Relaxed structures: Cmcm LaRh(111) on I4/mmm Ba2ZrO4(001)

3 cells of LaRh(111) on 6 of Ba2ZrO4(001), with [3-1-2] along [2-10]; the film is strained by +2.7% and +0.7% in the plane and −1.5% along its normal. The learned potential PET-MAD placed the film on the substrate, for up to three pairs of terminations. DFT then relaxed up to 6 Å on each side of the interface, with the rest of the substrate held and the rest of the film rigid, and the same atoms of each slab alone.

The interface (36 Ba, 30 La, 72 O, 30 Rh and 18 Zr atoms), relaxed in r2SCAN+rVV10:
186
Lattice="4.1816 8.3632 0 -8.3632 8.3632 0 0 0 44.8" pbc="T T F"
O -0.012 4.186 6.768
O -4.193 8.367 6.768
O -0.012 8.367 6.768
O 4.17 8.367 6.768
O -4.193 12.549 6.768
O -0.012 12.549 6.768
Ba -2.087 2.093 6.886
Ba -6.269 6.275 6.886
Ba -2.087 6.275 6.886
Ba 2.094 6.275 6.886
Ba -6.269 10.457 6.886
Ba -2.087 10.457 6.886
Zr -0.003 0.002 8.832
O -0.007 2.093 8.838
Zr -4.185 4.184 8.832
O -2.096 4.179 8.836
Zr -0.003 4.184 8.832
O 2.086 4.179 8.836
O -4.188 6.275 8.838
O -0.007 6.275 8.838
O -6.277 8.36 8.836
Zr -4.185 8.366 8.832
O -2.095 8.36 8.836
Zr -0.003 8.366 8.832
O 2.086 8.36 8.836
O -4.188 10.457 8.838
O -0.007 10.457 8.838
Zr -4.185 12.547 8.832
O -2.095 12.542 8.836
O -4.188 14.638 8.838
Ba -2.094 6.273 10.841
Ba 2.088 6.273 10.841
Ba -6.276 10.454 10.841
Ba -2.094 10.454 10.841
Ba 2.088 10.454 10.841
Ba -2.094 14.636 10.841
O -0.005 0.008 10.982
O -4.187 4.19 10.982
O -0.005 4.19 10.982
O -4.187 8.371 10.982
O -0.006 8.371 10.982
O -4.187 12.553 10.982
O -2.091 2.091 13.445
O -6.272 6.272 13.445
O -2.091 6.272 13.445
O 2.091 6.272 13.445
O -6.272 10.454 13.445
O -2.091 10.454 13.445
Ba 0 0 13.582
Ba -4.182 4.182 13.582
Ba 0 4.182 13.582
Ba -4.182 8.363 13.582
Ba 0 8.363 13.582
Ba -4.182 12.545 13.582
Zr -2.091 2.091 15.564
O 0 2.091 15.564
O -2.091 4.182 15.564
O 2.091 4.182 15.564
Zr -6.272 6.272 15.564
O -4.182 6.272 15.564
Zr -2.091 6.272 15.564
O 0 6.272 15.564
Zr 2.091 6.272 15.564
O -6.272 8.363 15.564
O -2.091 8.363 15.564
O 2.091 8.363 15.564
Zr -6.272 10.454 15.564
O -4.182 10.454 15.564
Zr -2.091 10.454 15.564
O 0 10.454 15.564
O -2.091 12.545 15.564
O -4.182 14.636 15.564
Ba 0 0 17.546
Ba -4.182 4.182 17.546
Ba 0 4.182 17.546
Ba -4.182 8.363 17.546
Ba 0 8.363 17.546
Ba -4.182 12.545 17.546
O -2.091 2.091 17.683
O -6.272 6.272 17.683
O -2.091 6.272 17.683
O 2.091 6.272 17.683
O -6.272 10.454 17.683
O -2.091 10.454 17.683
O -4.164 4.173 20.166
O 0.01 4.181 20.174
O -8.348 8.365 20.178
O -4.176 8.364 20.174
O -0.002 8.382 20.168
O -4.217 12.583 20.169
Ba -2.09 2.101 20.297
Ba -6.277 6.287 20.302
Ba -2.096 6.273 20.293
Ba 2.108 6.272 20.304
Ba -6.273 10.466 20.298
Ba -2.083 10.452 20.299
O 0.001 6.274 22.242
O -2.09 12.556 22.222
Zr 0.005 0.018 22.285
O 0.002 2.109 22.268
Zr -4.192 4.192 22.273
O -2.096 4.187 22.279
Zr 0.002 4.198 22.274
O 2.093 4.201 22.321
O -4.181 6.282 22.272
Zr 0.013 8.35 22.263
O -6.268 8.364 22.289
Zr -4.182 8.371 22.274
O -2.085 8.371 22.288
O 2.098 8.363 22.269
O -4.175 10.461 22.254
O 0.002 10.452 22.304
Zr -4.168 12.553 22.279
O -4.176 14.651 22.324
Ba -2.122 6.279 24.21
Ba -6.241 10.493 24.226
Ba -2.064 10.462 24.248
Ba 2.071 10.462 24.213
Ba 2.175 6.253 24.333
Ba -2.128 14.648 24.303
O -0.017 0.085 24.418
O -0.057 4.221 24.427
O 0.047 8.275 24.403
O -4.176 8.384 24.427
O -4.108 12.527 24.394
O -0.064 12.568 24.402
La -0.172 4.187 26.828
La 0.021 8.222 26.794
La 0.016 0.297 26.881
La -4.141 4.208 26.905
La -4.101 8.418 26.858
La -4.086 12.403 26.934
Rh -6.154 10.656 27.334
Rh -1.943 10.23 27.486
Rh -2.045 2.198 27.579
Rh -2.219 6.35 27.554
Rh -2.851 14.621 27.582
Rh 2.53 6.338 27.66
Rh 0.169 6.617 29.116
Rh -1.379 12.365 29.369
Rh -6.502 9.231 29.499
La 1.716 4.071 29.688
La -5.299 6.761 29.66
La 0.134 9.797 29.712
Rh -2.25 7.783 29.91
Rh -0.85 2.101 30.038
La -2.1 4.662 30.085
La 3.399 7.514 30.09
La -3.579 10.197 30.099
Rh -3.931 13.2 30.121
Rh 0.326 3.818 32.099
Rh -1.068 9.394 32.099
Rh -2.462 14.969 32.099
La 0.146 6.783 32.23
La -6.823 9.571 32.23
La -1.248 12.359 32.23
La -3.55 7.304 32.843
La 2.026 10.091 32.843
La -4.944 12.879 32.843
Rh -2.341 4.691 32.971
Rh 3.235 7.478 32.971
Rh -3.735 10.266 32.971
Rh 0.317 1.037 34.752
Rh -1.077 6.612 34.752
Rh -2.47 12.188 34.752
La 0.126 3.945 34.925
La -1.268 9.52 34.925
La -2.662 15.095 34.925
La -3.576 4.568 35.376
La 2 7.356 35.376
La -4.97 10.143 35.376
Rh -3.804 7.501 35.697
Rh 1.772 10.289 35.697
Rh -5.197 13.076 35.697
Rh -1.143 4.11 37.342
Rh -2.537 9.685 37.342
Rh -3.931 15.261 37.342
La 0.024 1.336 37.56
La -1.37 6.912 37.56
La -2.764 12.487 37.56
Rh -3.937 5.335 37.933
Rh 1.639 8.122 37.933
Rh -5.33 10.91 37.933
La 1.908 4.848 38.182
La -5.062 7.636 38.182
La 0.514 10.424 38.182

The strained slab of Cmcm LaRh(111) alone (30 La and 30 Rh atoms), relaxed in r2SCAN+rVV10:
60
Lattice="4.1816 8.3632 0 -8.3632 8.3632 0 0 0 25.6" pbc="T T F"
La 1.001 6.642 6.867
La -4.557 11.757 6.957
La -7.345 7.754 7.053
La -0.342 12.833 7.192
La -0.943 2.729 7.46
Rh -1.3 5.25 7.827
La -2.456 8.05 7.845
Rh -2.218 10.774 8.062
Rh -4.865 9.492 8.184
Rh 2.576 8.764 8.281
Rh -2.707 13.632 8.264
Rh -5.277 14.281 8.341
Rh -7.29 9.577 9.092
Rh 0.425 6.961 9.467
La 0.228 9.82 9.846
Rh -0.847 12.459 9.839
La 1.415 4.196 9.941
La -5.406 7.106 10.033
La -2.231 4.894 10.504
La -3.483 10.575 10.538
Rh -1.05 2.263 10.555
La 3.41 7.621 10.647
Rh -2.228 7.782 10.589
Rh -3.836 13.312 10.685
Rh 0.298 4.073 12.498
Rh -6.672 6.861 12.498
Rh -1.096 9.649 12.498
La 0.118 7.038 12.63
La -6.851 9.826 12.63
La -1.276 12.614 12.63
La -3.578 7.559 13.242
La 1.998 10.347 13.242
La -4.972 13.134 13.242
Rh -2.369 4.946 13.37
Rh 3.207 7.733 13.37
Rh -3.763 10.521 13.37
Rh 0.289 1.292 15.152
Rh -1.105 6.868 15.152
Rh -2.499 12.443 15.152
La 0.098 4.2 15.324
La -6.872 6.987 15.324
La -1.296 9.775 15.324
La -3.604 4.823 15.775
La 1.972 7.611 15.775
La -4.998 10.399 15.775
Rh -3.832 7.756 16.096
Rh 1.744 10.544 16.096
Rh -5.226 13.332 16.096
Rh -1.172 4.365 17.741
Rh -2.565 9.941 17.741
Rh -3.959 15.516 17.741
La -0.004 1.591 17.96
La -1.398 7.167 17.96
La -2.792 12.742 17.96
Rh -3.965 5.59 18.332
Rh 1.611 8.377 18.332
Rh -5.359 11.165 18.332
La 1.88 5.103 18.581
La -5.09 7.891 18.581
La 0.486 10.679 18.581
